Relaxed crystal structures

IrBi2 (P21/c), relaxed in r2SCAN+rVV10:
{"group": "P2_1/c", "cell": {"a": 6.91, "b": 6.814, "c": 6.995, "beta": 115.94}, "sites": [["Ir", "4e", 0.228, 0.0014, 0.2105], ["Bi", "4e", 0.1541, 0.6396, 0.325], ["Bi", "4e", 0.3537, 0.1388, 0.622]]}

ZrBi2 (I4/mmm), relaxed in r2SCAN+rVV10:
{"group": "I4/mmm", "cell": {"a": 3.911, "c": 10.043}, "sites": [["Zr", "2a", 0, 0, 0], ["Bi", "4e", 0, 0, 0.3441]]}

IrBi2 (Pnnm), relaxed in r2SCAN+rVV10:
{"group": "Pnnm", "cell": {"a": 5.769, "b": 6.82, "c": 3.815}, "sites": [["Ir", "2a", 0, 0, 0], ["Bi", "4g", 0.205, 0.3591, 0]]}
